Relaxed surfaces of Cu2CdGeTe4 (I-42m)

Miller indices refer to the conventional cell with roughly a = 6.2 Å, c = 12.2 Å. A slab's termination, or an adsorbate's site, needn't be the most stable one. Unless it was free, the lattice is the bulk crystal's, which may come from another functional.

A (102) slab with O added as an adsorbate (Cd4Cu8Ge4OTe16), relaxed in RPBE with the first 16 atoms held:
33
Lattice="6.3323 0 0 0 17.6383 0 0 0 21.3399" pbc="T T F"
Te 1.761 2.459 5.826
Te 1.35 6.606 5.864
Te 1.669 15.275 6.033
Te 1.498 11.056 6.057
Cd 0.396 0.175 6.634
Ge 0.265 8.856 6.646
Cu 0.357 4.4 6.684
Cu 0.299 13.218 6.735
Cu 2.857 2.074 8.155
Cu 3 10.962 8.213
Te 4.546 13.084 8.199
Te 4.705 4.056 8.303
Cd 3.042 6.397 8.253
Ge 3.067 15.364 8.295
Te 4.67 8.899 8.422
Te 4.508 0.004 8.476
Te 1.352 10.705 10.215
Te 1.355 2.009 10.354
Ge 6.239 4.28 10.538
Te 1.389 6.555 10.642
Cd 6.212 13.251 10.569
Te 1.625 15.544 10.585
Cu 6.152 8.671 10.671
Cu 6.072 17.552 10.671
O 2.343 11.282 11.916
Cu 3.449 6.393 12.13
Cd 3.558 1.842 12.205
Cu 3.647 15.235 12.207
Ge 3.929 10.893 12.622
Te 4.867 4.373 12.818
Te 4.792 8.459 12.894
Te 4.995 17.241 13.015
Te 4.919 13.239 13.213

A (102) slab with O added as an adsorbate (Cd4Cu8Ge4OTe16, net moment 0.5 μB), relaxed in RPBE with the first 16 atoms held:
33
Lattice="6.3323 0 0 0 17.6383 0 0 0 21.3399" pbc="T T F"
Te 1.761 2.459 5.826
Te 1.35 6.606 5.864
Te 1.669 15.275 6.033
Te 1.498 11.056 6.057
Cd 0.396 0.175 6.634
Ge 0.265 8.856 6.646
Cu 0.357 4.4 6.684
Cu 0.299 13.218 6.735
Cu 2.857 2.074 8.155
Cu 3 10.962 8.213
Te 4.546 13.084 8.199
Te 4.705 4.056 8.303
Cd 3.042 6.397 8.253
Ge 3.067 15.364 8.295
Te 4.67 8.899 8.422
Te 4.508 0.004 8.476
Te 1.328 1.992 10.361
Te 1.566 10.74 10.383
Te 1.495 15.475 10.49
Ge 6.222 4.307 10.552
Cu 6.194 8.76 10.647
Te 1.413 6.583 10.668
Cd 6.087 12.984 10.724
Cu 6.06 17.514 10.68
Cu 3.438 15.122 12.103
Cd 3.557 1.816 12.197
Cu 3.491 6.481 12.162
Te 4.663 8.675 12.696
Te 4.818 4.354 12.811
Ge 2.904 10.806 12.791
Te 4.881 17.11 12.941
Te 4.544 13.046 13.084
O 1.821 10.764 14.075

A (102) slab with O added as an adsorbate (Cd4Cu8Ge4OTe16), relaxed in RPBE with the first 16 atoms held:
33
Lattice="6.3323 0 0 0 17.6383 0 0 0 21.3399" pbc="T T F"
Te 1.761 2.459 5.826
Te 1.35 6.606 5.864
Te 1.669 15.275 6.033
Te 1.498 11.056 6.057
Cd 0.396 0.175 6.634
Ge 0.265 8.856 6.646
Cu 0.357 4.4 6.684
Cu 0.299 13.218 6.735
Cu 2.857 2.074 8.155
Cu 3 10.962 8.213
Te 4.546 13.084 8.199
Te 4.705 4.056 8.303
Cd 3.042 6.397 8.253
Ge 3.067 15.364 8.295
Te 4.67 8.899 8.422
Te 4.508 0.004 8.476
Te 1.24 1.99 10.271
Te 1.493 10.779 10.408
Ge 6.232 4.352 10.529
Te 1.58 15.628 10.546
Cu 6.206 8.681 10.6
Cd 6.197 13.309 10.609
Te 1.445 6.576 10.663
Cu 5.95 17.585 10.656
O 2.061 1.863 11.999
Cu 3.531 6.368 12.137
Cu 3.593 15.262 12.131
Ge 3.431 10.762 12.159
Cd 4.16 1.688 12.495
Te 4.686 8.581 12.747
Te 5.041 4.41 12.88
Te 4.479 12.993 12.982
Te 5.32 16.885 13.081

A (102) slab with O added as an adsorbate (Cd4Cu8Ge4OTe16, net moment 0.4 μB), relaxed in RPBE with the first 16 atoms held:
33
Lattice="6.3323 0 0 0 17.6383 0 0 0 21.3399" pbc="T T F"
Te 1.761 2.459 5.826
Te 1.35 6.606 5.864
Te 1.669 15.275 6.033
Te 1.498 11.056 6.057
Cd 0.396 0.175 6.634
Ge 0.265 8.856 6.646
Cu 0.357 4.4 6.684
Cu 0.299 13.218 6.735
Cu 2.857 2.074 8.155
Cu 3 10.962 8.213
Te 4.546 13.084 8.199
Te 4.705 4.056 8.303
Cd 3.042 6.397 8.253
Ge 3.067 15.364 8.295
Te 4.67 8.899 8.422
Te 4.508 0.004 8.476
Te 1.335 1.976 10.343
Cu 6.27 8.855 10.533
Te 1.665 10.812 10.467
Te 1.516 15.502 10.501
Ge 6.197 4.253 10.562
Te 1.347 6.556 10.649
Cd 6.152 13.067 10.641
Cu 6.044 17.526 10.683
Cu 3.488 15.249 12.088
Cd 3.551 1.773 12.18
Cu 3.298 6.294 12.216
Te 4.803 4.265 12.804
Te 5.092 9.23 12.842
Ge 2.936 10.959 12.93
Te 4.597 13.115 13.008
Te 4.934 17.158 12.986
O 4.198 7.58 13.305
